Relaxed structures from a DFT study of SiOH adsorbed on Si-terminated Mo3Si(110)

They can include metastable forms and reference structures, such as a clean host or a free molecule. Learned potentials proposed many of the starting structures, and made any amorphous part.

A slab (HMo48OSi25), relaxed in rev-vdW-DF2 with the first 32 atoms held:
75
Lattice="11.9807 0 0 -3.9936 11.2955 0 0 0 22.5" pbc="T T F"
Si 5.99 0 6
Si 9.984 1.412 6
Si 1.997 2.824 6
Si 5.99 4.236 6
Si -1.997 5.648 6
Si 1.997 7.06 6
Si 5.99 8.472 6
Si -1.997 9.884 6
Mo 0.499 0.706 6.865
Mo 3.494 0.706 6.865
Mo -0.499 3.53 6.865
Mo 8.486 3.53 6.865
Mo 4.493 6.354 6.865
Mo 7.488 6.354 6.865
Mo 0.499 9.178 6.865
Mo 3.494 9.178 6.865
Mo 7.987 0.706 7.729
Mo 5.99 2.118 7.729
Mo 3.994 3.53 7.729
Mo 1.997 4.942 7.729
Mo 0 6.354 7.729
Mo -1.997 7.766 7.729
Mo 7.987 9.178 7.729
Mo 5.99 10.589 7.729
Mo 1.498 2.118 8.594
Mo 10.483 2.118 8.594
Mo 6.489 4.942 8.594
Mo 9.485 4.942 8.594
Mo 2.496 7.766 8.594
Mo 5.491 7.766 8.594
Mo -1.498 10.589 8.594
Mo 1.498 10.589 8.594
Si 0.002 0.011 9.427
Si 3.989 1.396 9.438
Si 7.999 2.832 9.439
Si -0.01 4.224 9.432
Si 4.004 5.659 9.432
Si 7.976 7.052 9.439
Si 0.005 8.487 9.438
Si 3.992 9.874 9.426
Mo 9.431 0.622 10.333
Mo 6.561 0.78 10.324
Mo 5.434 3.441 10.317
Mo 2.561 3.617 10.317
Mo 1.433 6.267 10.317
Mo -1.44 6.443 10.317
Mo -2.567 9.103 10.324
Mo 6.543 9.261 10.333
Mo 0.006 2.121 11.143
Mo 3.988 7.763 11.143
Mo 2.009 0.714 11.162
Mo 9.99 3.545 11.15
Mo 7.987 4.942 11.161
Mo 5.983 6.34 11.151
Mo 1.986 9.17 11.163
Mo 0 10.59 11.161
Mo 4.455 2.048 12.11
Mo 7.535 2.197 12.105
Mo 0.457 4.88 12.109
Mo 3.537 5.004 12.109
Mo 8.439 7.687 12.105
Mo -0.461 7.837 12.11
Mo 4.386 10.443 12.143
Mo 7.592 10.735 12.139
Si 6.03 0.061 12.711
Si 9.937 1.401 12.697
Si 2.043 2.891 12.685
Si 5.943 4.169 12.689
Si -1.949 5.715 12.689
Si 1.951 6.994 12.685
Si 6.038 8.484 12.698
Si -2.037 9.824 12.71
Si 5.976 10.59 14.043
O 5.945 10.574 15.696
H 6.777 10.806 16.142

A slab (HMo48OSi25), relaxed in rev-vdW-DF2 with the first 32 atoms held:
75
Lattice="11.9807 0 0 -3.9936 11.2955 0 0 0 22.5" pbc="T T F"
Si 5.99 0 6
Si 9.984 1.412 6
Si 1.997 2.824 6
Si 5.99 4.236 6
Si -1.997 5.648 6
Si 1.997 7.06 6
Si 5.99 8.472 6
Si -1.997 9.884 6
Mo 0.499 0.706 6.865
Mo 3.494 0.706 6.865
Mo -0.499 3.53 6.865
Mo 8.486 3.53 6.865
Mo 4.493 6.354 6.865
Mo 7.488 6.354 6.865
Mo 0.499 9.178 6.865
Mo 3.494 9.178 6.865
Mo 7.987 0.706 7.729
Mo 5.99 2.118 7.729
Mo 3.994 3.53 7.729
Mo 1.997 4.942 7.729
Mo 0 6.354 7.729
Mo -1.997 7.766 7.729
Mo 7.987 9.178 7.729
Mo 5.99 10.589 7.729
Mo 1.498 2.118 8.594
Mo 10.483 2.118 8.594
Mo 6.489 4.942 8.594
Mo 9.485 4.942 8.594
Mo 2.496 7.766 8.594
Mo 5.491 7.766 8.594
Mo -1.498 10.589 8.594
Mo 1.498 10.589 8.594
Si 0.004 0.015 9.44
Si 3.991 1.409 9.431
Si 7.999 2.83 9.431
Si -0.015 4.223 9.437
Si 3.995 5.661 9.431
Si 0.013 8.481 9.44
Si 3.987 9.865 9.437
Si 7.973 7.04 9.453
Mo 9.424 0.617 10.317
Mo 6.558 0.777 10.316
Mo 2.54 3.618 10.316
Mo 1.434 6.267 10.317
Mo -1.457 6.446 10.332
Mo -2.535 9.123 10.273
Mo 6.563 9.246 10.333
Mo 5.436 3.452 10.353
Mo 7.985 4.909 11.14
Mo 5.96 6.341 11.139
Mo 2.006 0.718 11.157
Mo 0.002 2.112 11.165
Mo 9.99 3.518 11.163
Mo 3.98 7.767 11.163
Mo 1.991 9.177 11.165
Mo 0.008 10.602 11.157
Mo 4.415 2.008 12.085
Mo 7.536 2.154 12.097
Mo 0.45 4.875 12.114
Mo 3.512 4.998 12.097
Mo 8.426 7.68 12.091
Mo -0.449 7.85 12.087
Mo 4.446 10.521 12.114
Mo 7.551 10.665 12.087
Si 6.039 0.058 12.698
Si 9.94 1.337 12.692
Si 2.035 2.889 12.698
Si 5.919 4.135 12.743
Si -1.946 5.715 12.712
Si 1.941 6.993 12.692
Si 6.037 8.542 12.712
Si -2.039 9.824 12.665
Si 7.293 6.086 13.502
O 7.161 5.907 15.142
H 6.628 5.156 15.461

A slab (HMo48OSi25), relaxed in rev-vdW-DF2 with the first 32 atoms held:
75
Lattice="11.9807 0 0 -3.9936 11.2955 0 0 0 22.5" pbc="T T F"
Si 5.99 0 6
Si 9.984 1.412 6
Si 1.997 2.824 6
Si 5.99 4.236 6
Si -1.997 5.648 6
Si 1.997 7.06 6
Si 5.99 8.472 6
Si -1.997 9.884 6
Mo 0.499 0.706 6.865
Mo 3.494 0.706 6.865
Mo -0.499 3.53 6.865
Mo 8.486 3.53 6.865
Mo 4.493 6.354 6.865
Mo 7.488 6.354 6.865
Mo 0.499 9.178 6.865
Mo 3.494 9.178 6.865
Mo 7.987 0.706 7.729
Mo 5.99 2.118 7.729
Mo 3.994 3.53 7.729
Mo 1.997 4.942 7.729
Mo 0 6.354 7.729
Mo -1.997 7.766 7.729
Mo 7.987 9.178 7.729
Mo 5.99 10.589 7.729
Mo 1.498 2.118 8.594
Mo 10.483 2.118 8.594
Mo 6.489 4.942 8.594
Mo 9.485 4.942 8.594
Mo 2.496 7.766 8.594
Mo 5.491 7.766 8.594
Mo -1.498 10.589 8.594
Mo 1.498 10.589 8.594
Si 0.015 0.012 9.437
Si 3.982 1.406 9.43
Si 7.989 2.826 9.434
Si -0.005 4.221 9.439
Si 4 5.667 9.437
Si 7.975 7.05 9.439
Si 3.993 9.871 9.43
Si 0.013 8.491 9.451
Mo 9.441 0.618 10.316
Mo 5.423 3.459 10.316
Mo 2.556 3.619 10.316
Mo 1.423 6.284 10.333
Mo -1.457 6.411 10.275
Mo -2.538 9.084 10.332
Mo 6.554 9.264 10.316
Mo 6.542 0.78 10.357
Mo 2.026 9.187 11.133
Mo -0.002 10.62 11.134
Mo 1.99 0.719 11.161
Mo -0.002 2.124 11.165
Mo 9.975 3.518 11.158
Mo 7.979 4.929 11.158
Mo 5.997 6.354 11.165
Mo 4.008 7.764 11.161
Mo 4.446 2.081 12.095
Mo 7.561 2.222 12.086
Mo 0.437 4.867 12.089
Mo 3.542 5.01 12.113
Mo 8.437 7.681 12.088
Mo -0.437 7.855 12.097
Mo 4.474 10.534 12.095
Mo 7.537 10.657 12.113
Si 9.944 1.347 12.698
Si 2.042 2.899 12.692
Si 5.941 4.177 12.698
Si -1.954 5.707 12.666
Si 1.954 6.99 12.71
Si 6.046 8.539 12.692
Si -2.048 9.819 12.71
Si 6.062 0.099 12.757
Si 0.717 9.473 13.492
O 0.881 9.698 15.129
H 0.414 9.031 15.666
